Relaxed surfaces of TlNb3O8 (Cmm2)

Miller indices refer to the conventional cell with roughly a = 17.8 Å, b = 17.8 Å, c = 4.0 Å. A slab's termination, or an adsorbate's site, needn't be the most stable one. Unless it was free, the lattice is the bulk crystal's, which may come from another functional.

A (110) slab (12 Nb, 32 O and 4 Tl atoms), relaxed in r2SCAN with the first 17 atoms held:
48
Lattice="4.0228 0 0 0 12.6577 0 0 0 26.6943" pbc="T T F"
O 0.029 1.102 11.226
Nb 1.833 1.103 11.19
O 2.051 9.168 11.239
Tl 3.864 4.333 11.74
O 2.019 11.683 11.742
O 2.054 6.458 11.939
O 2.044 1.815 13.001
O 0.031 10.131 13.082
Nb 1.838 10.09 13.069
Tl 3.934 0.124 13.902
O 2.054 4.491 13.868
O 0.008 6.453 13.902
Nb 1.81 6.453 13.902
O 2.054 8.415 13.936
O 0.031 2.775 14.722
Nb 1.838 2.816 14.735
O 2.044 11.091 14.803
O 0.192 0.223 7.037
Tl 4.022 9.202 7.193
Nb 1.95 0.251 7.535
O 2.2 2.203 7.461
O 2.198 11.022 7.701
O 0.129 3.873 8.365
Nb 1.914 3.731 8.614
O 2.094 8.774 8.873
O 2.148 5.599 9.131
O 2.011 0.143 9.419
O 0.14 10.691 9.709
Nb 1.955 10.551 9.809
O 0.097 7.273 10.102
Nb 1.9 7.249 10.168
O 2.02 2.817 10.25
O 2.048 6.335 15.911
Tl 3.906 8.626 15.866
O 2.018 1.15 15.968
O 2.028 3.722 16.478
O 0.078 11.737 16.694
Nb 1.884 11.962 16.714
Nb 1.89 5.416 17.6
O 2.09 10.067 17.75
O 0.107 5.574 17.781
O 0.088 2.18 17.922
Nb 1.883 2.254 17.905
O 2.07 0.31 18.329
O 2.109 7.331 18.589
O 2.073 3.877 18.895
Nb 2.03 9.002 19.191
O 0.189 9.159 19.725

A (010) slab (48 Nb, 128 O and 16 Tl atoms), relaxed in r2SCAN with the first 96 atoms held:
192
Lattice="8.0457 0 0 0 18.0753 0 0 0 32.5044" pbc="T T F"
O 0.005 0 12.362
Nb 1.771 0 12.362
O 4.028 0 12.362
Nb 5.794 0 12.362
O 0.116 3.186 12.362
Nb 1.895 3.21 12.362
O 4.139 3.186 12.362
Nb 5.918 3.21 12.362
O 2.051 5.234 12.362
O 6.074 5.234 12.362
O 0.008 9.038 12.362
Nb 1.81 9.038 12.362
O 4.031 9.038 12.362
Nb 5.833 9.038 12.362
O 2.051 12.841 12.362
O 6.074 12.841 12.362
O 0.116 14.889 12.362
Nb 1.895 14.866 12.362
O 4.139 14.889 12.362
Nb 5.918 14.866 12.362
O 2.073 1.516 13.59
O 6.095 1.516 13.59
O 2.073 16.559 13.59
O 6.095 16.559 13.59
O 2.054 7.66 13.759
O 6.077 7.66 13.759
O 2.054 10.415 13.759
O 6.077 10.415 13.759
Nb 1.838 5.858 14.313
Nb 5.861 5.858 14.313
Nb 1.838 12.218 14.313
Nb 5.861 12.218 14.313
O 0.031 5.837 14.351
O 4.053 5.837 14.351
O 0.031 12.238 14.351
O 4.053 12.238 14.351
O 2.019 3.791 14.481
O 6.042 3.791 14.481
O 2.019 14.284 14.481
O 6.042 14.284 14.481
Tl 3.864 9.038 15.39
Tl 7.887 9.038 15.39
Nb 1.833 1.921 15.542
Nb 5.856 1.921 15.542
Nb 1.833 16.154 15.542
Nb 5.856 16.154 15.542
O 0.029 1.947 15.567
O 4.051 1.947 15.567
O 0.029 16.128 15.567
O 4.051 16.128 15.567
O 2.008 0 15.909
O 6.031 0 15.909
O 2.044 6.357 16.252
O 6.067 6.357 16.252
O 2.044 11.718 16.252
O 6.067 11.718 16.252
Tl 3.934 4.519 16.793
Tl 7.957 4.519 16.793
Tl 3.934 13.556 16.793
Tl 7.957 13.556 16.793
O 2.044 2.681 17.333
O 6.067 2.681 17.333
O 2.044 15.395 17.333
O 6.067 15.395 17.333
O 2.008 9.038 17.676
O 6.031 9.038 17.676
O 0.029 7.091 18.019
Nb 1.833 7.117 18.043
O 4.051 7.091 18.019
Nb 5.856 7.117 18.043
O 0.029 10.985 18.019
Nb 1.833 10.959 18.043
O 4.051 10.985 18.019
Nb 5.856 10.959 18.043
Tl 3.864 0 18.196
Tl 7.887 0 18.196
O 2.019 5.247 19.104
O 6.042 5.247 19.104
O 2.019 12.829 19.104
O 6.042 12.829 19.104
O 0.031 3.2 19.234
O 4.053 3.2 19.234
O 0.031 14.875 19.234
O 4.053 14.875 19.234
Nb 1.838 3.18 19.272
Nb 5.861 3.18 19.272
Nb 1.838 14.895 19.272
Nb 5.861 14.895 19.272
O 2.054 1.378 19.826
O 6.077 1.378 19.826
O 2.054 16.698 19.826
O 6.077 16.698 19.826
O 2.073 7.521 19.995
O 6.095 7.521 19.995
O 2.073 10.554 19.995
O 6.095 10.554 19.995
Tl 0.039 4.823 7.305
Tl 4.045 4.953 7.325
Tl 0.022 13.122 7.325
Tl 4.062 13.252 7.305
O 1.434 2.699 7.881
O 6.867 2.654 7.948
O 2.845 15.422 7.948
O 5.457 15.376 7.881
O 2.1 5.928 8.461
O 6.063 5.907 8.454
O 6.122 12.148 8.461
O 2.041 12.169 8.454
O 4.116 2.239 8.652
O 0.093 15.836 8.652
O 2.082 0.017 8.902
O 6.105 18.058 8.902
Nb 5.904 1.918 9.189
Nb 2.317 1.96 9.176
Nb 6.339 16.116 9.176
Nb 1.881 16.157 9.189
Tl 3.805 9.018 9.48
Tl 7.827 9.057 9.48
O 0.037 5.752 10.277
Nb 1.871 5.807 10.291
O 4.059 5.825 10.299
Nb 5.895 5.806 10.291
O 0.037 12.25 10.299
Nb 1.872 12.269 10.291
O 4.06 12.323 10.277
Nb 5.894 12.269 10.291
O 2.134 3.719 10.355
O 6.012 3.712 10.355
O 1.989 14.363 10.355
O 6.156 14.356 10.355
O 2.023 7.67 10.93
O 6.079 7.675 10.932
O 2.056 10.401 10.932
O 6.046 10.405 10.93
O 1.976 1.49 11.12
O 6.185 1.481 11.139
O 2.162 16.594 11.139
O 5.999 16.586 11.12
Nb 1.675 9.029 21.083
Nb 5.698 9.047 21.083
O 2.087 3.821 21.239
Nb 1.909 5.776 21.168
Nb 5.917 5.813 21.174
O 0.121 5.868 21.228
O 4.134 5.916 21.244
O 3.939 9.041 21.175
O 7.962 9.034 21.175
O 0.112 12.159 21.244
O 4.143 12.207 21.228
Nb 1.894 12.263 21.174
Nb 5.932 12.299 21.168
O 6.11 14.254 21.239
Nb 1.876 0.021 21.275
O 0.079 0.053 21.318
O 6.017 3.826 21.252
O 1.994 14.249 21.252
O 4.102 18.023 21.318
Nb 5.899 18.055 21.275
O 1.99 7.577 22.455
O 6.014 7.616 22.456
O 1.991 10.459 22.456
O 6.013 10.498 22.455
O 2.202 1.482 22.63
O 6.076 1.457 22.621
O 2.053 16.619 22.621
O 6.224 16.593 22.63
Nb 6.341 3.243 23.222
O 6.232 5.352 23.226
O 2.209 12.724 23.226
Nb 2.318 14.832 23.222
Nb 1.888 3.241 23.335
O 2.161 5.293 23.265
O 6.183 12.782 23.265
Nb 5.911 14.834 23.335
O 0.08 3.18 23.833
O 4.103 14.895 23.833
Nb 2.027 7.13 24.265
Nb 6.048 7.133 24.258
Nb 2.025 10.942 24.258
Nb 6.05 10.946 24.265
Tl 4.082 0.864 24.624
O 5.319 3.109 24.625
O 1.296 14.966 24.625
Tl 0.059 17.211 24.624
O 0.27 6.933 24.74
O 4.29 6.936 24.72
O 2.213 9.032 24.666
O 6.236 9.044 24.666
O 0.267 11.139 24.72
O 4.293 11.142 24.74
O 2.683 2.98 24.86
O 6.706 15.095 24.86

A (100) slab (48 Nb, 128 O and 16 Tl atoms), relaxed in r2SCAN with the first 112 atoms held:
192
Lattice="8.0457 0 0 0 17.7244 0 0 0 32.8553" pbc="T T F"
O 0.005 0 11.909
Nb 1.771 0 11.909
O 4.028 0 11.909
Nb 5.794 0 11.909
O 2.008 3.548 11.909
O 6.031 3.548 11.909
Tl 3.864 5.834 11.909
Tl 7.887 5.834 11.909
O 0.008 8.862 11.909
Nb 1.81 8.862 11.909
O 4.031 8.862 11.909
Nb 5.833 8.862 11.909
Tl 3.864 11.89 11.909
Tl 7.887 11.89 11.909
O 2.008 14.177 11.909
O 6.031 14.177 11.909
O 2.054 7.464 13.286
O 6.077 7.464 13.286
O 2.054 10.26 13.286
O 6.077 10.26 13.286
O 2.073 1.229 13.425
O 6.095 1.229 13.425
O 2.073 16.496 13.425
O 6.095 16.496 13.425
Nb 1.833 3.181 13.83
Nb 5.856 3.181 13.83
Nb 1.833 14.544 13.83
Nb 5.856 14.544 13.83
O 0.029 3.205 13.856
O 4.051 3.205 13.856
O 0.029 14.519 13.856
O 4.051 14.519 13.856
O 2.044 4.972 14.589
O 6.067 4.972 14.589
O 2.044 12.753 14.589
O 6.067 12.753 14.589
O 0.116 0 15.095
Nb 1.895 0 15.119
O 4.139 0 15.095
Nb 5.918 0 15.119
O 0.031 6.873 15.109
Nb 1.838 6.911 15.089
O 4.053 6.873 15.109
Nb 5.861 6.911 15.089
Nb 1.838 10.814 15.089
Nb 5.861 10.814 15.089
O 0.031 10.852 15.109
O 4.053 10.852 15.109
O 2.019 2.12 15.7
O 6.042 2.12 15.7
O 2.051 8.862 15.712
O 6.074 8.862 15.712
O 2.019 15.605 15.7
O 6.042 15.605 15.7
Tl 3.934 4.431 16.428
Tl 7.957 4.431 16.428
Tl 3.934 13.293 16.428
Tl 7.957 13.293 16.428
O 2.051 0 17.143
O 6.074 0 17.143
O 2.019 6.742 17.155
O 6.042 6.742 17.155
O 2.019 10.982 17.155
O 6.042 10.982 17.155
O 0.031 1.989 17.746
O 4.053 1.989 17.746
Nb 1.895 8.862 17.737
Nb 5.918 8.862 17.737
O 0.031 15.735 17.746
O 4.053 15.735 17.746
Nb 1.838 1.951 17.766
Nb 5.861 1.951 17.766
O 0.116 8.862 17.76
O 4.139 8.862 17.76
Nb 1.838 15.773 17.766
Nb 5.861 15.773 17.766
O 2.044 3.891 18.266
O 6.067 3.891 18.266
O 2.044 13.834 18.266
O 6.067 13.834 18.266
O 0.029 5.657 18.999
Nb 1.833 5.682 19.026
O 4.051 5.657 18.999
Nb 5.856 5.682 19.026
Nb 1.833 12.043 19.026
Nb 5.856 12.043 19.026
O 0.029 12.067 18.999
O 4.051 12.067 18.999
O 2.073 7.633 19.43
O 6.095 7.633 19.43
O 2.073 10.091 19.43
O 6.095 10.091 19.43
O 2.054 1.398 19.569
O 6.077 1.398 19.569
O 2.054 16.326 19.569
O 6.077 16.326 19.569
O 0.008 0 20.946
Nb 1.81 0 20.946
O 4.031 0 20.946
Nb 5.833 0 20.946
Tl 3.864 3.028 20.946
Tl 7.887 3.028 20.946
O 2.008 5.314 20.946
O 6.031 5.314 20.946
O 0.005 8.862 20.946
Nb 1.771 8.862 20.946
O 4.028 8.862 20.946
Nb 5.794 8.862 20.946
O 2.008 12.41 20.946
O 6.031 12.41 20.946
Tl 3.864 14.696 20.946
Tl 7.887 14.696 20.946
Tl 0.075 2.769 6.975
Tl 0.075 14.956 6.975
O 6.179 1.94 8.233
O 2.115 1.981 8.242
O 2.187 8.862 8.152
O 6.224 8.862 8.157
O 2.115 15.744 8.242
O 6.179 15.785 8.233
O 0.186 6.853 8.325
O 4.21 6.879 8.338
O 4.21 10.845 8.338
O 0.186 10.871 8.325
O 0.232 0 8.413
O 4.196 0 8.577
Nb 1.966 6.988 8.727
Nb 5.988 6.988 8.727
Nb 1.966 10.737 8.727
Nb 5.988 10.736 8.727
Nb 2.026 0 8.838
Nb 5.994 0 8.836
O 2.186 5.036 9.115
O 6.188 5.018 9.107
O 2.186 12.689 9.115
O 6.188 12.706 9.107
Nb 1.963 3.223 9.842
O 0.142 3.268 9.781
O 0.142 14.456 9.781
Nb 1.963 14.501 9.842
O 4.145 3.243 9.878
Nb 5.939 3.22 9.858
O 4.145 14.481 9.878
Nb 5.939 14.504 9.858
O 2.099 1.239 10.457
O 6.133 1.243 10.462
O 2.014 7.445 10.508
O 6.043 7.441 10.509
O 2.014 10.28 10.508
O 6.043 10.283 10.509
O 2.099 16.486 10.457
O 6.133 16.482 10.462
O 2.02 1.421 22.347
O 6.036 1.417 22.347
O 2.02 16.304 22.347
O 6.036 16.307 22.347
O 2.111 7.619 22.394
O 6.122 7.624 22.399
O 2.111 10.105 22.394
O 6.122 10.101 22.399
O 0.123 5.619 22.977
Nb 1.917 5.642 22.997
Nb 5.986 5.639 23.013
O 0.123 12.105 22.977
Nb 1.917 12.083 22.997
Nb 5.986 12.085 23.013
O 4.164 5.594 23.074
O 4.164 12.13 23.074
O 2.165 3.844 23.748
O 6.209 3.826 23.741
O 2.165 13.881 23.748
O 6.209 13.898 23.741
Nb 1.971 8.862 24.019
Nb 6.049 8.862 24.017
Nb 1.965 1.874 24.128
Nb 5.988 1.874 24.128
Nb 1.965 15.851 24.128
Nb 5.988 15.85 24.128
O 0.173 8.862 24.278
O 4.255 8.862 24.442
O 0.187 1.983 24.518
O 4.209 2.009 24.53
O 0.187 15.741 24.518
O 4.209 15.715 24.53
O 2.156 6.923 24.623
O 6.137 6.882 24.613
O 2.156 10.802 24.623
O 6.137 10.843 24.613
O 2.201 0 24.698
O 6.209 0 24.703
Tl 4.098 6.094 25.88
Tl 4.098 11.631 25.88

A (021) slab (36 Nb, 96 O and 12 Tl atoms), relaxed in r2SCAN with the first 53 atoms held:
144
Lattice="13.2816 0 0 -0.9821 13.2453 0 0 0 25.7693" pbc="T T F"
O 1.996 10.48 10.879
O 7.521 1.691 11.053
O 11.169 5.62 11.053
O 13.28 0.002 11.252
O 6.147 6.625 11.254
O 2.133 2.368 11.353
O 10.096 10.943 11.353
O 1.111 7.644 11.5
O 4.759 11.572 11.5
Nb 9.297 1.079 11.602
O 10.306 2.763 11.609
Nb 11.911 3.894 11.602
O 5.29 3.053 12.097
Nb 2.127 6.018 12.114
O 9.646 7.744 12.097
Nb 6.455 10.679 12.114
O 0.554 4.659 12.209
O 7.694 12.349 12.209
Tl 8.219 4.702 12.354
O 3.657 7.057 12.54
O 5.532 9.076 12.54
O 10.802 0.233 12.626
O 12.866 2.455 12.626
O -0.177 9.84 12.598
O 2.473 12.694 12.598
Nb 12.745 0.498 12.86
Nb 5.602 7.132 12.895
Tl 6.058 0.541 12.998
Nb 1.61 2.885 12.973
Tl 12.208 7.163 12.998
Nb 9.541 11.426 12.973
O 2.941 4.412 13.114
O 8.117 9.986 13.114
Tl 2.959 9.586 13.514
O 1.224 0.933 13.642
O 8.591 1.699 13.611
O 11.241 4.552 13.611
O 11.46 11.956 13.642
Nb 4.731 3.6 13.727
O 5.523 5.325 13.695
O 7.398 7.344 13.695
Nb 9.059 8.261 13.727
O 3.383 2.032 13.962
O 10.523 9.722 13.962
O 1.417 6.65 14.116
O 5.772 11.341 14.116
Nb -0.722 10.383 14.231
Nb 1.892 13.198 14.231
O 0.777 11.612 14.542
O 6.303 2.822 14.716
O 9.951 6.751 14.716
O 12.062 1.133 14.915
O 4.929 7.756 14.917
O 10.135 0.4 6.87
O 12.695 3.284 6.869
Tl 4.677 13.059 6.945
Tl -0.317 7.554 7.031
O 7.646 5.39 7.487
O 2.455 5.899 7.484
O 6.487 10.344 7.522
Tl 9.774 4.088 7.641
O 3.472 1.078 7.707
O 11.478 9.66 7.681
O 0.604 11.758 7.667
Tl 3.656 9.019 7.961
O 6.61 1.686 8.39
Nb 0.208 2.921 8.355
O 10.966 6.426 8.38
O 9.009 10.951 8.429
Nb 9.398 12.815 8.35
O 2.027 3.417 8.527
O 0.747 1.148 8.609
O 5.003 5.811 8.585
Nb 3.333 5.032 8.711
O 6.837 7.851 8.657
Nb 7.498 9.565 8.708
O 11.176 12.316 8.669
O 1.108 8.703 8.898
O 3.698 11.51 8.893
Nb 6.937 5.891 9.007
Nb -0.109 12.421 9.068
Nb 10.884 10.082 9.243
Nb 3.046 1.64 9.282
O 4.309 3.2 9.327
O 9.411 8.716 9.329
O 9.786 0.599 9.843
O 12.399 3.44 9.827
Nb 6.088 2.404 9.908
O 6.846 4.127 9.882
Nb 10.321 7.01 9.936
O 8.666 6.128 9.969
O -0.616 10.78 10.003
O 1.48 13.054 10.011
O 11.808 8.498 10.227
O 4.667 0.833 10.27
O 2.606 5.59 10.372
O 6.941 10.252 10.395
Nb 0.557 9.188 10.509
Nb 3.17 12.016 10.503
O 8.792 12.127 14.855
O 1.059 3.433 14.959
O 0.083 8.896 15.213
Nb 7.991 2.459 15.325
O 8.991 4.074 15.262
O 3.527 12.707 15.288
Nb 10.623 5.143 15.354
Nb 5.096 11.747 15.696
O 4.172 4.071 15.849
O 12.82 5.662 15.848
Nb 0.917 7.339 15.841
O 8.529 9.173 15.751
O 7.241 0.206 15.887
O 11.503 10.77 16.147
Nb 8.021 12.749 16.3
O 2.098 0.198 16.426
O 11.643 3.501 16.407
Nb 0.345 4.012 16.445
O 2.643 7.997 16.44
O 9.715 1.287 16.54
Nb 11.654 1.588 16.528
O 4.35 10.173 16.478
Nb 4.647 8.212 16.582
O 6.757 11.223 16.845
O 7.5 2.661 17.123
O 10.292 5.636 17.156
Nb 8.03 9.724 17.315
O 0.187 2.149 17.366
O 1.751 4.933 17.365
Nb 3.718 4.884 17.378
O 6.48 8.658 17.53
O 12.088 0.007 17.62
O 4.602 6.583 17.608
O 0.172 7.58 17.577
Tl 5.228 1.704 17.69
Tl 7.888 5.061 17.734
O 8.961 11.749 17.664
Nb 10.962 11.168 17.754
Nb 0.999 0.245 17.854
O 9.835 9.579 18.238
Tl 1.34 9.439 18.531
O -0.623 11.521 18.504
O 4.308 3.822 18.65
Tl 11.341 7.038 18.755
O 1.938 0.685 19.226

A (010) slab (24 Nb, 64 O and 8 Tl atoms), relaxed in r2SCAN with the first 58 atoms held:
96
Lattice="4.0228 0 0 0 18.0753 0 0 0 33.5852" pbc="T T F"
O 0.005 0 12.362
Nb 1.771 0 12.362
O 0.116 3.186 12.362
Nb 1.895 3.21 12.362
O 2.051 5.234 12.362
O 0.008 9.038 12.362
Nb 1.81 9.038 12.362
O 2.051 12.841 12.362
O 0.116 14.889 12.362
Nb 1.895 14.866 12.362
O 2.073 1.516 13.59
O 2.073 16.559 13.59
O 2.054 7.66 13.759
O 2.054 10.415 13.759
Nb 1.838 5.858 14.313
Nb 1.838 12.218 14.313
O 0.031 5.837 14.351
O 0.031 12.238 14.351
O 2.019 3.791 14.481
O 2.019 14.284 14.481
Tl 3.864 9.038 15.39
Nb 1.833 1.921 15.542
Nb 1.833 16.154 15.542
O 0.029 1.947 15.567
O 0.029 16.128 15.567
O 2.008 0 15.909
O 2.044 6.357 16.252
O 2.044 11.718 16.252
Tl 3.934 4.519 16.793
Tl 3.934 13.556 16.793
O 2.044 2.681 17.333
O 2.044 15.395 17.333
O 2.008 9.038 17.676
O 0.029 7.091 18.019
Nb 1.833 7.117 18.043
O 0.029 10.985 18.019
Nb 1.833 10.959 18.043
Tl 3.864 0 18.196
O 2.019 5.247 19.104
O 2.019 12.829 19.104
O 0.031 3.2 19.234
O 0.031 14.875 19.234
Nb 1.838 3.18 19.272
Nb 1.838 14.895 19.272
O 2.054 1.378 19.826
O 2.054 16.698 19.826
O 2.073 7.521 19.995
O 2.073 10.554 19.995
O 0.008 0 21.224
Nb 1.81 0 21.224
O 2.051 3.803 21.224
Nb 1.895 5.828 21.224
O 0.116 5.851 21.224
O 0.005 9.038 21.224
Nb 1.771 9.038 21.224
O 0.116 12.224 21.224
Nb 1.895 12.247 21.224
O 2.051 14.272 21.224
Tl 3.901 4.7 7.118
O 2.073 3.034 7.621
O 2.087 6.149 8.527
O 0.215 15.857 8.807
O 2.099 17.927 8.785
O 0.078 1.85 9.121
Nb 1.884 2.076 9.122
Tl 3.833 8.274 9.18
Nb 2.003 16.202 9.215
O 0.181 12.264 9.982
O 2.01 3.763 10.31
Nb 1.859 5.794 10.296
O 2.174 14.279 10.341
O 0.015 5.909 10.364
Nb 1.938 12.295 10.494
O 2.026 7.752 10.915
O 2.134 10.538 10.972
O 2.078 1.468 11.15
O 2.031 16.55 11.08
O 2.078 10.505 22.436
O 2.031 7.512 22.506
O 2.134 1.501 22.613
O 2.026 16.79 22.67
Nb 1.938 3.257 23.091
O 2.174 5.241 23.244
O 0.015 14.947 23.221
O 2.01 12.801 23.275
Nb 1.859 14.832 23.29
O 0.181 3.227 23.603
Nb 2.003 7.164 24.37
Tl 3.833 17.312 24.406
O 0.078 10.888 24.464
Nb 1.884 11.113 24.463
O 0.215 6.819 24.778
O 2.099 8.89 24.8
O 2.087 15.186 25.058
O 2.073 12.071 25.964
Tl 3.901 13.737 26.467

A (201) slab (36 Nb, 96 O and 12 Tl atoms), relaxed in r2SCAN with the first 69 atoms held:
144
Lattice="13.2816 0 0 1.4549 13.2017 0 0 0 28.5047" pbc="T T F"
O 6.509 3.16 12.065
Nb 13.13 4.134 12.119
O 3.854 6.123 12.065
O 9.835 6.934 12.1
O 7.969 9.016 12.1
O 12.533 11.228 12.149
Nb 5.547 12.598 12.119
O 2.442 0.538 12.173
O 0.803 2.369 12.173
O 9.809 1.193 12.573
O 12.388 5.874 12.62
Nb 11.496 7.679 12.635
O 2.26 9.62 12.573
Nb 8.892 10.586 12.635
O 7.196 11.67 12.62
Nb 2.829 2.534 12.7
O 4.601 1.276 13.049
O 1.772 4.434 13.049
O 10.554 9.454 13.083
Tl 9.437 4.389 13.193
Tl 5.396 8.9 13.193
O 7.366 6.599 13.346
O 14.735 13.2 13.343
O 12.96 8.764 13.641
O 10.131 11.922 13.641
Nb 5.95 2.71 13.724
O 4.159 3.726 13.665
Nb 3.346 5.617 13.724
Nb 11.978 10.731 13.764
O 7.521 1.514 14.115
O 2.329 7.31 14.115
Nb 9.297 0.701 14.232
O 12.459 3.567 14.156
Nb 1.715 9.164 14.232
O 4.91 11.994 14.156
O 13.897 10.8 14.615
O 12.257 12.63 14.615
O 2.133 1.911 14.74
O 6.742 4.163 14.655
O 4.876 6.245 14.655
O 10.864 7.062 14.668
O 8.209 10.025 14.668
Nb 6.82 6.11 14.992
Nb 14.2 12.721 14.957
Tl 13.427 6.079 15.095
Tl 7.513 12.68 15.095
O 10.306 2.098 15.173
O 3.214 10.014 15.173
O 5.29 2.068 15.74
O 2.635 5.032 15.74
O 12.866 1.277 15.848
Nb 11.911 3.043 15.794
O 8.616 5.842 15.775
O 6.751 7.924 15.775
O 11.315 10.136 15.824
Nb 4.329 11.506 15.794
O 2.679 12.648 15.848
O 8.591 0.101 16.248
O 1.042 8.528 16.248
O 11.169 4.782 16.296
Nb 10.278 6.587 16.31
Nb 7.674 9.494 16.31
O 5.977 10.578 16.296
Nb 1.61 1.442 16.375
O 3.383 0.184 16.725
O 0.554 3.342 16.725
O 9.335 8.363 16.758
Tl 8.219 3.297 16.868
Tl 4.177 7.808 16.868
O 3.763 3.372 7.772
O 8.083 4.23 8.405
O 5.09 7.571 8.405
Tl 10.084 5.459 8.568
Tl 6.531 9.425 8.568
O 10.981 3.049 9.041
O 4.233 10.581 9.041
Nb 4.214 3.775 9.37
Tl 6.902 0.041 9.499
O 5.843 2.617 9.482
O 3.241 5.521 9.482
Tl 0.797 6.856 9.499
O 8.507 7.621 9.528
O 1.309 1.173 9.611
O 5.68 5.089 9.782
Nb 7.33 3.773 9.955
Nb 4.553 6.873 9.955
O 8.675 2.381 10.419
O 3.317 8.362 10.419
Nb 10.617 2.195 10.525
O 13.575 4.623 10.503
Nb 3.345 10.312 10.525
O 6.082 12.987 10.503
O 11.976 0.86 10.665
O 2.167 11.81 10.665
Nb 0.588 0.526 11.005
O 8.101 5.238 11.032
O 6.094 7.479 11.032
O 3.347 2.999 11.059
O 12.151 8.053 11.062
O 9.336 11.196 11.062
Nb 8.05 7.211 11.201
O 11.316 3.465 11.746
O 4.684 10.868 11.746
Nb 4.74 1.585 17.321
Nb 2.095 4.538 17.321
O 6.105 5.469 17.254
Nb 10.796 9.671 17.438
O 13.7 12.273 17.391
O 2.829 2.534 17.538
O 11.667 7.667 17.488
O 8.899 10.757 17.488
Nb 13.634 7.945 17.732
Nb 9.391 12.682 17.732
O 6.12 0.284 17.962
O 11.11 2.359 17.994
O 0.952 6.052 17.962
O 3.562 10.785 17.994
O 12.712 9.708 18.389
O 11.042 11.572 18.389
O 5.321 2.966 18.516
O 3.531 4.964 18.516
O 9.753 5.437 18.488
O 6.472 9.099 18.488
Nb 5.459 4.891 18.771
Nb 13.027 11.67 18.85
O 8.636 0.881 18.966
Tl 12.205 4.642 18.961
O 1.822 8.488 18.966
Tl 5.951 11.623 18.961
Nb 10.25 1.677 19.403
O 7.901 7.078 19.424
Nb 2.789 10.004 19.403
O 10.056 9.009 19.636
O 11.219 0.152 19.924
O 7.138 4.513 19.881
O 5.268 6.601 19.881
O 1.38 11.135 19.924
Nb 8.922 5.008 20.011
Nb 5.955 8.32 20.011
O 9.799 3.298 20.404
O 4.352 9.378 20.404
Nb 8.926 7.997 20.578
O 9.568 6.316 21.316
O 7.326 8.819 21.316

A (021) slab (36 Nb, 96 O and 12 Tl atoms), relaxed in r2SCAN with the first 52 atoms held:
144
Lattice="13.2816 0 0 -0.9821 13.2453 0 0 0 25.5705" pbc="T T F"
O 6.303 2.822 10.854
O 9.951 6.751 10.854
O 12.062 1.133 11.053
O 4.929 7.756 11.056
O 0.914 3.499 11.154
O 8.878 12.075 11.154
O -0.108 8.775 11.301
O 3.54 12.704 11.301
Nb 8.078 2.21 11.403
O 9.088 3.895 11.41
Nb 10.693 5.025 11.403
O 4.072 4.185 11.898
Nb 0.909 7.15 11.915
O 8.427 8.875 11.898
Nb 5.237 11.81 11.915
O 7.457 0.235 12.011
O 12.617 5.791 12.011
Tl 7 5.833 12.155
O 2.439 8.189 12.341
O 4.314 10.207 12.341
O 2.237 0.58 12.399
O 9.584 1.365 12.428
O 11.647 3.587 12.428
O 11.886 10.972 12.399
Nb 11.527 1.63 12.661
Nb 4.383 8.263 12.697
Tl 4.84 1.672 12.799
Nb 0.392 4.017 12.774
Tl 10.99 8.295 12.799
Nb 8.323 12.558 12.774
O 1.722 5.544 12.916
O 6.898 11.118 12.916
Tl 1.74 10.717 13.315
O 0.006 2.064 13.443
O 7.372 2.83 13.412
O 10.022 5.684 13.412
O 10.241 13.087 13.443
Nb 3.513 4.732 13.528
O 4.305 6.456 13.496
O 6.179 8.475 13.496
Nb 7.841 9.392 13.528
O 2.164 3.164 13.763
O 9.304 10.853 13.763
O 0.198 7.782 13.917
O 4.554 12.472 13.917
Nb 1.656 1.084 14.032
Nb 11.341 11.514 14.032
O -0.441 12.743 14.343
O 5.084 3.954 14.517
O 8.732 7.882 14.517
O 10.843 2.264 14.716
O 3.71 8.888 14.719
O 8.579 1.823 6.623
O 11.116 4.555 6.623
Tl 4.38 1.147 6.832
Tl 11.479 8.792 6.832
O 13.081 0.186 7.297
Tl 8.144 4.771 7.318
O 6.19 6.585 7.283
O 2.416 2.43 7.628
O 10.055 10.656 7.628
O 0.492 5.112 7.883
O 7.238 12.376 7.883
Nb 9.209 1.04 8.031
Nb 11.943 3.985 8.031
O 3.448 6.944 8.136
O 5.63 9.293 8.136
O 10.917 2.196 8.152
O 5.237 3.001 8.29
O 9.694 7.801 8.29
Tl 2.404 10.101 8.507
O -0.045 2.594 8.675
Nb 2.04 5.87 8.667
O -0.168 9.752 8.726
Nb 6.597 10.776 8.667
O 2.562 12.692 8.726
O 9.71 13.098 8.675
Nb 12.528 0.7 8.823
Nb 5.554 7.176 8.781
Nb 1.83 2.574 9.272
Nb 9.868 11.23 9.272
O 2.873 4.402 9.396
O 8.123 10.055 9.396
O 8.397 1.735 9.567
O 11.19 4.743 9.567
O 5.402 5.422 9.628
O 7.292 7.457 9.628
O 1.204 0.744 9.706
O 11.647 11.989 9.706
Nb 4.865 3.613 9.905
Nb 9.056 8.126 9.905
O 1.354 6.78 10.108
O 5.638 11.394 10.108
O 3.465 1.934 10.187
O 10.627 9.647 10.187
Nb -0.625 10.352 10.351
Nb 1.93 13.103 10.351
O 0.988 11.416 10.666
O 8.603 0.002 14.691
O 12.934 4.666 14.691
O 7.653 5.227 14.911
O 3.347 0.647 15.001
O 11.902 9.859 15.001
Nb 6.786 3.532 15.217
Nb 9.278 6.217 15.217
O 2.866 5.316 15.463
Nb -0.301 8.344 15.536
O 7.21 9.994 15.463
Nb 3.956 12.929 15.536
O 6.161 1.37 15.743
O 11.389 6.999 15.743
O 1.136 1.643 16.002
O 8.427 2.565 15.96
O 10.365 4.652 15.96
O 10.745 11.99 16.002
O 1.133 9.394 16.165
O 3.015 11.421 16.165
Nb 7.96 0.554 16.256
Nb 12.336 5.266 16.256
Nb 10.4 2.676 16.362
Nb 3.216 9.346 16.358
O 0.318 6.802 16.75
O 5.539 12.425 16.75
O 6.268 3.947 16.953
O 8.827 6.702 16.953
O 11.86 1.32 17.123
Nb 2.264 5.845 17.061
Nb 6.638 10.555 17.061
O 0.777 4.428 17.193
O 2.903 7.701 17.24
O 4.834 9.781 17.24
O 7.941 12.143 17.193
Tl 0.081 12.258 17.178
Tl 6.284 6.498 17.265
O 9.486 1.178 17.444
Nb 0.251 2.47 17.399
O 11.826 3.698 17.444
Nb 9.855 12.813 17.399
Tl 4.348 2.874 17.955
Tl 9.755 8.697 17.955
O 3.299 5.057 18.271
O 7.5 9.581 18.271
O 0.947 1.834 18.846
O 10.541 12.165 18.846
